Relaxed structures: I-42d CuInS2(110) on F-43m SiC(110)

2 cells of CuInS2(110) on 6 of SiC(110), with [1-10] along [1-1-1]; the film is strained by −3.1% and −4.0% in the plane and +3.8% along its normal. The learned potential PET-MAD placed the film on the substrate, for up to three pairs of terminations. DFT then relaxed up to 6 Å on each side of the interface, with the rest of the substrate held and the rest of the film rigid, and the same atoms of each slab alone.

The interface (72 C, 24 Cu, 24 In, 48 S and 72 Si atoms), relaxed in r2SCAN+rVV10:
240
Lattice="6.1523 4.3503 0 -6.1523 8.7007 0 0 0 56" pbc="T T F"
C -0.002 1.129 7.437
C -3.079 5.479 7.437
C -0.002 5.479 7.437
C 3.074 5.479 7.437
C -3.079 9.83 7.437
C -0.002 9.83 7.437
Si 1.534 1.952 7.675
Si -1.542 6.303 7.675
Si 1.534 6.303 7.675
Si 4.61 6.303 7.675
Si -1.542 10.653 7.675
Si 1.534 10.653 7.675
Si -0.001 0.003 8.906
C -1.54 3.291 8.944
C 1.536 3.291 8.944
C 4.612 3.291 8.944
Si -3.077 4.353 8.906
Si -0.001 4.353 8.906
Si 3.075 4.353 8.906
C -4.616 7.641 8.944
C -1.54 7.641 8.944
C 1.536 7.641 8.944
Si -3.077 8.703 8.906
Si -0.001 8.703 8.906
C -0.002 1.084 10.488
Si 1.537 2.173 10.515
C -3.078 5.435 10.488
C -0.002 5.435 10.488
C 3.075 5.435 10.488
Si -1.539 6.523 10.515
Si 1.537 6.523 10.515
Si 4.613 6.523 10.515
C -3.078 9.785 10.488
C -0.002 9.785 10.488
Si -1.539 10.873 10.515
Si 1.537 10.873 10.515
Si -0.001 0.002 12.029
C -1.54 3.267 12.033
C 1.536 3.267 12.033
C 4.613 3.267 12.033
Si -3.077 4.353 12.029
Si -0.001 4.353 12.029
Si 3.075 4.353 12.029
C -4.616 7.617 12.033
C -1.54 7.617 12.033
C 1.536 7.617 12.033
Si -3.077 8.703 12.029
Si -0.001 8.703 12.029
C 0 1.088 13.568
Si -1.538 2.175 13.568
Si 1.538 2.175 13.568
C -3.076 5.438 13.568
C 0 5.438 13.568
C 3.076 5.438 13.568
Si -4.614 6.526 13.568
Si -1.538 6.525 13.568
Si 1.538 6.525 13.568
C -3.076 9.788 13.568
C 0 9.788 13.568
Si -1.538 10.876 13.568
Si 0 0 15.106
C -1.538 3.263 15.106
C 1.538 3.263 15.106
C 4.614 3.263 15.106
Si -3.076 4.35 15.106
Si 0 4.35 15.106
Si 3.076 4.35 15.106
C -4.614 7.613 15.106
C -1.538 7.613 15.106
C 1.538 7.613 15.106
Si -3.076 8.701 15.106
Si 0 8.701 15.106
C 0 1.088 16.644
Si -1.538 2.175 16.644
Si 1.538 2.175 16.644
C -3.076 5.438 16.644
C 0 5.438 16.644
C 3.076 5.438 16.644
Si -4.614 6.526 16.644
Si -1.538 6.525 16.644
Si 1.538 6.525 16.644
C -3.076 9.788 16.644
C 0 9.788 16.644
Si -1.538 10.876 16.644
Si 0 0 18.182
C -1.538 3.263 18.182
C 1.538 3.263 18.182
C 4.614 3.263 18.182
Si -3.076 4.35 18.182
Si 0 4.35 18.182
Si 3.076 4.35 18.182
C -4.614 7.613 18.182
C -1.538 7.613 18.182
C 1.538 7.613 18.182
Si -3.076 8.701 18.182
Si 0 8.701 18.182
C 0.004 1.093 19.733
Si -1.539 2.176 19.728
Si 1.542 2.18 19.725
C -3.077 5.432 19.74
C -0.002 5.439 19.723
C 3.074 5.442 19.712
Si -1.541 6.522 19.729
Si 1.538 6.523 19.713
C -3.07 9.791 19.713
C -0.003 9.783 19.709
Si -1.534 10.877 19.704
Si 1.535 10.872 19.723
C 4.614 3.283 21.222
Si -3.083 8.692 21.236
Si -0.001 8.688 21.243
Si 0.008 0.008 21.281
C -1.531 3.261 21.275
C 1.535 3.267 21.264
Si -0.004 4.348 21.257
Si 3.074 4.365 21.252
C -4.609 7.61 21.255
C -1.546 7.595 21.281
C 1.535 7.605 21.256
Si 3.077 8.688 21.287
C 0.013 9.814 22.722
Si -1.531 10.86 22.7
Si -1.52 2.198 22.844
Si 1.534 2.202 22.839
C -0.015 5.427 22.816
C 3.09 5.472 22.78
Si -4.601 6.53 22.815
Si 1.519 6.501 22.77
C -3.092 9.813 22.751
C -0.006 1.085 22.869
C -3.096 5.395 22.881
Si -1.548 6.515 22.861
Si -3.086 8.65 24.192
C -1.536 11.918 24.242
C 1.591 3.311 24.334
Si 0.074 4.283 24.301
Si 3.099 4.356 24.305
C -4.583 7.589 24.345
C -1.533 7.732 24.297
Si -0.012 8.831 24.315
C -1.519 3.29 24.43
C 1.446 7.549 24.352
Si 3.067 8.589 24.398
Si 0.07 12.946 24.364
S -1.794 10.687 25.532
S 1.021 6.35 25.697
Cu 0.931 10.538 25.785
Cu 2.058 2.244 25.963
In 4.072 6.006 26.016
S 0.283 0.83 26.352
S -3.183 5.225 26.374
In -1.438 7.116 26.402
S 0.349 4.061 28.029
Cu -5.104 8.192 28.142
S 0.034 10.558 28.069
In -2.569 10.759 28.142
S -2.8 8.208 28.21
In -2.08 4.138 28.439
S 3.327 6.181 28.404
Cu 1.103 6.059 28.601
S 0.329 0.714 30.038
In 1.011 3.093 30.247
S 0.157 7.321 30.153
Cu -2.115 7.482 30.228
In 0.9 9.692 30.174
Cu 4.231 5.226 30.285
S 3.452 3.104 30.431
S -2.788 5.31 30.45
S 3.454 6.347 32.14
S -2.699 8.522 32.14
Cu -2.062 4.173 32.261
In 0.998 6.362 32.261
In -5.154 8.537 32.261
Cu -2.062 10.699 32.261
S 0.2 4.04 32.383
S 0.2 10.566 32.383
S 3.274 2.954 34.157
S -2.878 5.129 34.157
Cu 1.012 3.085 34.283
In 4.077 5.274 34.278
In -2.075 7.449 34.278
Cu 1.012 9.611 34.283
S 0.38 0.908 34.399
S 0.38 7.434 34.399
S 0.377 4.172 36.175
S 0.377 10.698 36.175
In -2.078 4.187 36.296
Cu 1.014 6.348 36.297
Cu -5.138 8.524 36.297
In -2.078 10.712 36.296
S 3.276 6.216 36.418
S -2.876 8.391 36.418
S 0.198 0.779 38.192
S 0.198 7.304 38.192
In 1.001 3.099 38.313
Cu 4.088 5.261 38.318
Cu -2.064 7.436 38.318
In 1.001 9.624 38.313
S 3.456 3.083 38.434
S -2.696 5.258 38.434
S 3.454 6.347 40.211
S -2.699 8.522 40.211
Cu -2.062 4.173 40.332
In 0.998 6.362 40.331
In -5.154 8.537 40.331
Cu -2.062 10.699 40.332
S 0.2 4.04 40.453
S 0.2 10.566 40.453
S 3.274 2.954 42.227
S -2.878 5.129 42.227
In 4.077 5.274 42.348
In -2.075 7.449 42.348
Cu 1.012 3.085 42.353
Cu 1.012 9.611 42.353
S 0.38 0.908 42.47
S 0.38 7.434 42.47
S 0.387 4.15 44.245
S 0.386 10.675 44.245
Cu 1.044 6.327 44.333
Cu -5.108 8.502 44.333
In -2.065 4.203 44.354
In -2.065 10.729 44.354
S 3.313 6.221 44.516
S -2.839 8.396 44.516
S 0.148 0.728 46.212
S 0.148 7.254 46.212
In 0.968 3.015 46.379
S 3.437 3.156 46.445
S -2.715 5.331 46.445
In 0.968 9.54 46.379
Cu 4.016 5.426 46.589
Cu -2.136 7.601 46.589
Cu -1.832 3.815 47.771
Cu -1.832 10.34 47.771
In 1.43 6.059 47.911
In -4.722 8.234 47.911
S 0.279 4.009 48.52
S 0.279 10.534 48.52
S 3.646 6.278 48.66
S -2.506 8.453 48.66

The strained slab of I-42d CuInS2(110) alone (24 Cu, 24 In and 48 S atoms), relaxed in r2SCAN+rVV10:
96
Lattice="6.1523 4.3503 0 -6.1523 8.7007 0 0 0 35.84" pbc="T T F"
S 0.774 0.782 6.559
S 0.774 7.308 6.559
S 3.55 2.845 6.696
S -2.602 5.02 6.696
In 4.701 4.901 7.29
In -1.451 7.076 7.29
Cu 1.446 2.664 7.447
Cu 1.446 9.19 7.447
Cu 1.138 6.438 8.621
Cu -5.014 8.613 8.621
In -1.903 4.03 8.844
S 0.567 4.173 8.784
In -1.903 10.556 8.844
S 0.566 10.698 8.784
S 3.415 6.089 9.001
S -2.737 8.264 9.001
S 0.429 0.709 10.703
S 0.429 7.235 10.703
In 1.22 3.037 10.873
Cu 4.31 5.169 10.886
Cu -1.843 7.344 10.886
In 1.22 9.562 10.873
S 3.671 2.988 10.98
S -2.481 5.163 10.98
S 3.656 6.274 12.755
S -2.497 8.449 12.755
Cu -1.859 4.1 12.876
In 1.201 6.288 12.876
In -4.952 8.464 12.876
Cu -1.859 10.625 12.876
S 0.402 3.967 12.998
S 0.402 10.492 12.998
S 3.476 2.881 14.771
S -2.676 5.056 14.771
Cu 1.214 3.012 14.898
In 4.28 5.2 14.892
In -1.873 7.376 14.892
Cu 1.214 9.537 14.898
S 0.582 0.835 15.014
S 0.582 7.36 15.014
S 0.579 4.099 16.79
S 0.579 10.624 16.79
In -1.875 4.113 16.911
Cu 1.217 6.275 16.911
Cu -4.936 8.45 16.911
In -1.875 10.639 16.911
S 3.478 6.142 17.033
S -2.674 8.317 17.033
S 0.4 0.705 18.807
S 0.4 7.231 18.807
In 1.203 3.025 18.927
Cu 4.29 5.187 18.933
Cu -1.862 7.362 18.933
In 1.203 9.551 18.927
S 3.658 3.01 19.049
S -2.494 5.185 19.049
S 3.656 6.274 20.825
S -2.497 8.449 20.825
Cu -1.859 4.1 20.947
In 1.201 6.288 20.946
In -4.952 8.464 20.946
Cu -1.859 10.625 20.947
S 0.402 3.967 21.068
S 0.402 10.492 21.068
S 3.476 2.881 22.842
S -2.676 5.056 22.842
Cu 1.214 3.012 22.968
In 4.28 5.2 22.962
In -1.873 7.376 22.962
Cu 1.214 9.537 22.968
S 0.582 0.835 23.084
S 0.582 7.36 23.084
S 0.589 4.076 24.86
Cu 1.246 6.253 24.948
Cu -4.906 8.429 24.948
S 0.589 10.602 24.86
In -1.863 4.13 24.969
In -1.863 10.655 24.969
S 3.515 6.148 25.131
S -2.637 8.323 25.131
S 0.35 0.655 26.827
S 0.35 7.18 26.827
In 1.17 2.942 26.994
In 1.17 9.467 26.994
S 3.639 3.083 27.059
S -2.513 5.258 27.059
Cu 4.218 5.352 27.204
Cu -1.934 7.527 27.204
Cu -1.63 3.741 28.386
Cu -1.63 10.267 28.386
In 1.632 5.985 28.526
In -4.52 8.161 28.526
S 0.481 3.935 29.135
S 0.481 10.461 29.135
S 3.848 6.205 29.275
S -2.304 8.38 29.275
